Relaxed surfaces of ZrIrNi (Imma)

Miller indices refer to the conventional cell with roughly a = 4.9 Å, b = 5.2 Å, c = 7.1 Å. A slab's termination, or an adsorbate's site, needn't be the most stable one. Unless it was free, the lattice is the bulk crystal's, which may come from another functional.

A (101) slab (8 Ir, 8 Ni and 8 Zr atoms), relaxed in r2SCAN with the first 8 atoms held:
24
Lattice="5.053 0 0 -2.2849 4.5069 0 0 0 29.5335" pbc="T T F"
Ni 1.355 0.719 11.997
Zr 1.506 3.73 12.48
Ni 0.184 1.439 14.005
Ir 2.711 1.439 14.005
Ir -0.958 3.692 14.005
Zr 1.63 3.654 15.529
Ni -0.987 2.158 16.012
Zr 1.449 0.662 16.495
Zr 1.409 0.686 7.662
Ni 1.321 3.844 7.948
Zr -1.093 2.223 8.592
Ir 1.438 2.234 9.947
Ir -2.243 4.468 9.947
Ni 0.286 4.479 10.045
Zr -1.054 2.199 11.543
Ir 4.049 0.628 18.02
Ir 0.37 2.865 18.02
Ni 2.903 2.872 18.006
Zr 1.592 0.574 19.531
Ni 1.733 3.591 19.972
Zr -0.845 2.071 20.724
Ir 1.751 2.008 21.855
Ir -1.9 4.291 21.855
Ni 0.604 4.285 21.893

A (001) slab (16 Ir, 16 Ni and 16 Zr atoms), relaxed in r2SCAN with the first 20 atoms held:
48
Lattice="4.8653 0 0 0 10.5782 0 0 0 29.2108" pbc="T T F"
Zr 0 1.322 11.974
Zr 0 6.611 11.974
Ir 2.433 0 12.829
Ir 2.433 2.645 12.829
Ir 2.433 5.289 12.829
Ir 2.433 7.934 12.829
Zr 0 3.967 13.684
Zr 0 9.256 13.684
Ni 1.216 1.322 14.605
Ni 3.649 1.322 14.605
Ni 1.216 6.611 14.605
Ni 3.649 6.611 14.605
Zr 2.433 3.967 15.527
Zr 2.433 9.256 15.527
Ir 0 0 16.382
Ir 0 2.645 16.382
Ir 0 5.289 16.382
Ir 0 7.934 16.382
Zr 2.433 1.322 17.237
Zr 2.433 6.611 17.237
Ni 1.298 1.322 7.706
Ni 3.568 1.322 7.706
Zr 2.433 3.935 8.522
Zr 2.433 9.288 8.522
Ir 0 2.654 9.278
Ir 0 5.358 9.307
Ir 0 7.865 9.307
Ir 0 10.569 9.278
Zr 2.433 6.611 10.149
Zr 2.433 1.322 10.169
Ni 1.221 3.983 11.032
Ni 3.644 3.983 11.032
Ni 1.221 9.24 11.032
Ni 3.644 9.24 11.032
Ni 1.212 3.95 18.179
Ni 3.654 3.95 18.179
Ni 1.212 9.272 18.179
Ni 3.654 9.272 18.179
Zr 0 6.611 19.042
Zr 0 1.322 19.062
Ir 2.433 0.069 19.904
Ir 2.433 2.576 19.904
Ir 2.433 5.28 19.933
Ir 2.433 7.943 19.933
Zr 0 3.998 20.689
Zr 0 9.224 20.689
Ni 1.135 6.611 21.505
Ni 3.73 6.611 21.505

A (103) slab (20 Ir, 20 Ni and 20 Zr atoms), relaxed in r2SCAN:
60
Lattice="8.5368 0 0 3.277 10.0578 0 0 0 25.6477" pbc="T T F"
Ni 6.587 1.964 7.857
Zr 2.209 2.822 8.328
Zr 4.021 8.608 8.395
Ni 8.592 1.216 8.564
Ir 4.354 1.297 8.644
Ni 10.242 6.879 8.566
Ir 6.157 6.3 8.683
Ir 6.868 8.733 8.742
Ir 5.125 3.763 8.758
Zr 7.885 4.288 8.771
Zr 9.582 9.388 8.846
Ni 3.847 5.826 9.539
Ni 2.183 0.53 9.613
Ir 1.604 4.89 10.267
Zr 8.157 6.983 10.404
Zr 6.541 2.009 10.465
Ni 4.236 0.008 10.746
Ir 9.315 2.395 10.703
Ni 5.801 5.042 10.746
Ir 3.279 9.878 10.681
Ir 2.415 7.393 10.854
Zr 3.687 3.028 10.967
Zr 5.33 7.953 11.042
Ni 7.989 4.365 11.63
Ni 9.614 9.369 11.773
Zr 2.126 0.719 12.478
Zr 3.745 5.706 12.527
Ni 1.575 3.747 12.694
Ir 4.979 1.159 12.824
Ir 5.83 3.659 12.809
Ir 6.617 6.188 12.824
Ir 7.404 8.717 12.839
Ni 3.122 8.63 12.954
Zr 9.489 6.67 13.12
Zr 7.832 1.6 13.169
Ni 3.62 3.007 13.875
Ni 5.245 8.011 14.018
Zr 7.905 4.424 14.606
Zr 9.548 9.348 14.68
Ir 2.282 4.983 14.794
Ni 5.721 2.31 14.902
Ni 7.433 7.334 14.901
Ir 3.919 9.981 14.945
Ir 1.418 2.499 14.967
Zr 3.416 0.31 15.182
Zr 5.077 5.394 15.244
Ir 3.093 7.487 15.381
Ni 7.774 1.789 16.035
Ni 9.387 6.55 16.108
Zr 3.652 2.988 16.802
Ir 6.366 3.644 16.906
Zr 5.349 8.088 16.877
Ir 8.109 8.613 16.89
Ir 5.603 1.022 17.003
Ir 7.077 6.076 16.965
Ni 1.365 1.102 17.084
Ni 2.992 5.498 17.081
Zr 9.213 3.769 17.253
Zr 11.025 9.555 17.32
Ni 3.37 0.354 17.79
